Relaxed surfaces of NaSe2Hf3C3Ta (R3m)

Miller indices refer to the conventional cell with roughly a = 3.4 Å, c = 45.5 Å. A slab's termination, or an adsorbate's site, needn't be the most stable one. Unless it was free, the lattice is the bulk crystal's, which may come from another functional.

A (0001) slab (6 C, 6 Hf, 2 Na, 4 Se and 2 Ta atoms), relaxed in r2SCAN with the first 14 atoms held:
20
Lattice="3.3955 0 0 0 5.8813 0 0 0 30.2624" pbc="T T F"
Hf 1.698 0.98 11.412
Hf 0 3.921 11.412
C 0 0 12.57
C 1.698 2.941 12.57
Ta 0 1.96 13.854
Ta 1.698 4.901 13.854
C 1.698 0.98 15.054
C 0 3.921 15.054
Hf 0 0 16.294
Hf 1.698 2.941 16.294
C 0 1.96 17.728
C 1.698 4.901 17.728
Hf 1.698 0.98 18.863
Hf 0 3.921 18.863
Na 0 0.015 7.71
Se 0 1.989 9.607
Se 1.698 4.874 9.605
Se 1.698 2.971 20.678
Se 0 5.851 20.677
Na 0 1.944 22.546

A (0001) slab with O added as an adsorbate (12 C, 12 Hf, 4 Na, 1 O, 8 Se and 4 Ta atoms), relaxed in r2SCAN with the first 34 atoms held:
41
Lattice="3.3955 5.8813 0 -3.3955 5.8813 0 0 0 30.2624" pbc="T T F"
Na 0 1.944 6.467
Na 0 7.826 6.467
Se -1.698 2.971 8.335
Se 1.698 2.971 8.335
Se 0 5.851 8.336
Se 0 11.733 8.336
Hf 0 3.921 10.15
Hf -1.698 6.861 10.15
Hf 1.698 6.861 10.15
Hf 0 9.802 10.15
C 0 1.96 11.285
C -1.698 4.901 11.285
C 1.698 4.901 11.285
C 0 7.842 11.285
Hf 0 0 12.718
Hf -1.698 2.941 12.718
Hf 1.698 2.941 12.718
Hf 0 5.881 12.718
C 0 3.921 13.958
C -1.698 6.861 13.958
C 1.698 6.861 13.958
C 0 9.802 13.958
Ta 0 1.96 15.158
Ta -1.698 4.901 15.158
Ta 1.698 4.901 15.158
Ta 0 7.842 15.158
C 0 0 16.442
C -1.698 2.941 16.442
C 1.698 2.941 16.442
C 0 5.881 16.442
Hf 0 3.921 17.6
Hf -1.698 6.861 17.6
Hf 1.698 6.861 17.6
Hf 0 9.802 17.6
Se 0 1.964 19.415
Se -1.694 4.897 19.41
Se 1.694 4.897 19.41
Se 0 7.841 19.354
O 0 7.845 21.152
Na 0 5.715 21.399
Na 0 9.97 21.403

A (0001) slab with O added as an adsorbate (12 C, 12 Hf, 4 Na, 1 O, 8 Se and 4 Ta atoms), relaxed in r2SCAN with the first 34 atoms held:
41
Lattice="3.3955 5.8813 0 -3.3955 5.8813 0 0 0 30.2624" pbc="T T F"
Na 0 0.015 6.46
Na 0 5.897 6.46
Se 0 1.989 8.357
Se -1.698 4.874 8.355
Se 1.698 4.874 8.355
Se 0 7.87 8.357
Hf 0 3.921 10.162
Hf -1.698 6.861 10.162
Hf 1.698 6.861 10.162
Hf 0 9.802 10.162
C 0 0 11.32
C -1.698 2.941 11.32
C 1.698 2.941 11.32
C 0 5.881 11.32
Ta 0 1.96 12.604
Ta -1.698 4.901 12.604
Ta 1.698 4.901 12.604
Ta 0 7.842 12.604
C 0 3.921 13.804
C -1.698 6.861 13.804
C 1.698 6.861 13.804
C 0 9.802 13.804
Hf 0 0 15.044
Hf -1.698 2.941 15.044
Hf 1.698 2.941 15.044
Hf 0 5.881 15.044
C 0 1.96 16.478
C -1.698 4.901 16.478
C 1.698 4.901 16.478
C 0 7.842 16.478
Hf 0 3.921 17.613
Hf -1.698 6.861 17.613
Hf 1.698 6.861 17.613
Hf 0 9.802 17.613
Se -1.698 2.957 19.448
Se 1.698 2.981 19.365
Se 0.002 5.841 19.427
Se -0.002 11.722 19.427
O 1.698 3.037 21.148
Na -0.057 1.829 21.369
Na 0.057 7.71 21.369

A (0001) slab (12 C, 12 Hf, 4 Na, 8 Se and 4 Ta atoms), relaxed in r2SCAN with the first 34 atoms held:
40
Lattice="3.3955 5.8813 0 -3.3955 5.8813 0 0 0 30.2624" pbc="T T F"
Na 0 1.944 6.467
Na 0 7.826 6.467
Se -1.698 2.971 8.335
Se 1.698 2.971 8.335
Se 0 5.851 8.336
Se 0 11.733 8.336
Hf 0 3.921 10.15
Hf -1.698 6.861 10.15
Hf 1.698 6.861 10.15
Hf 0 9.802 10.15
C 0 1.96 11.285
C -1.698 4.901 11.285
C 1.698 4.901 11.285
C 0 7.842 11.285
Hf 0 0 12.718
Hf -1.698 2.941 12.718
Hf 1.698 2.941 12.718
Hf 0 5.881 12.718
C 0 3.921 13.958
C -1.698 6.861 13.958
C 1.698 6.861 13.958
C 0 9.802 13.958
Ta 0 1.96 15.158
Ta -1.698 4.901 15.158
Ta 1.698 4.901 15.158
Ta 0 7.842 15.158
C 0 0 16.442
C -1.698 2.941 16.442
C 1.698 2.941 16.442
C 0 5.881 16.442
Hf 0 3.921 17.6
Hf -1.698 6.861 17.6
Hf 1.698 6.861 17.6
Hf 0 9.802 17.6
Se 0 1.96 19.408
Se -1.699 4.9 19.404
Se 1.699 4.9 19.404
Se 0 7.843 19.404
Na 0 5.881 21.344
Na 0 9.802 21.362
